Cubic Au3TaSe4 from first principles

The starting structure is a guess, made by putting other elements into another crystal's structure, and relaxing or resizing it with learned potentials.

Method
HSE06: hybrid DFT (VASP), gave the structure
r2SCAN: meta-GGA DFT (VASP), relaxed for itself
PET-OMat-S: machine-learned potential, relaxed for itself
rSCAN: meta-GGA DFT (GPAW), at the HSE06 geometry

Computing times, on virtual CPUs of a shared Intel Xeon server
Method | k-points | One run
HSE06 (VASP) | 2×2×2 | not given
r2SCAN (VASP) | 4×4×4 | not given
rSCAN (GPAW) | 4×4×4 | 2.2 min on 2 CPUs
M06 (VASP) | 2×2×2 | not given
PET-OMat-S | n/a | under 1 s on 1 CPU
One run is the wall time to compute the 8-atom cell from scratch, at fixed geometry with those k-points, plus any analysis of its bands, orbitals and charges, which differs between methods. Semilocal runs correct the energies, forces and stresses of HSE06 (VASP) for a coarse k-mesh, and a single run's time leaves them out.

The HSE06 k-mesh is coarse, which can put its gap about 0.1 eV off.

Structure
The crystal is cubic (P-43m). Its primitive cell in extended XYZ format, in Å:
8
Lattice="6.1143 0 0 0 6.1143 0 0 0 6.1143" pbc="T T T"
Se 1.626 1.626 1.626
Se 1.626 4.488 4.488
Se 4.488 4.488 1.626
Se 4.488 1.626 4.488
Ta 3.057 3.057 3.057
Au 0 3.057 3.057
Au 3.057 0 3.057
Au 3.057 3.057 0

Properties
Property | HSE06 | r2SCAN | PET-OMat-S | rSCAN
Band gap (eV) | 1.22 | 0.62 | n/a | 0.59
Formation energy (eV/atom) | −0.425 | −0.362 | −0.336 | n/a
Volume per atom (Å³) | 28.57 | 28.09 | 29.91 | n/a
Bulk modulus (GPa) | 31 | 33 | 28 | n/a
Harmonic-mean electron mass (m_e) | n/a | 0.192 | n/a | n/a
Harmonic-mean hole mass (m_e) | n/a | 0.43 | n/a | n/a
Shear modulus (GPa) | 17 | 16 | 12 | n/a

In HSE06 the gap is indirect; the valence edge is mainly Se p and Au d; the conduction edge is mainly Au s and Se s. M06 typically makes a semiconductor's gap 0.5 eV too wide. The hybrid M06 in the program VASP disagrees on the band gap, giving 1.92 eV. All-electron LDA in the program FLEUR disagrees on the band gap, giving 0.14 eV.

Stability
At 0 K, PBEsol in the program VASP finds no imaginary vibration at the zone centre.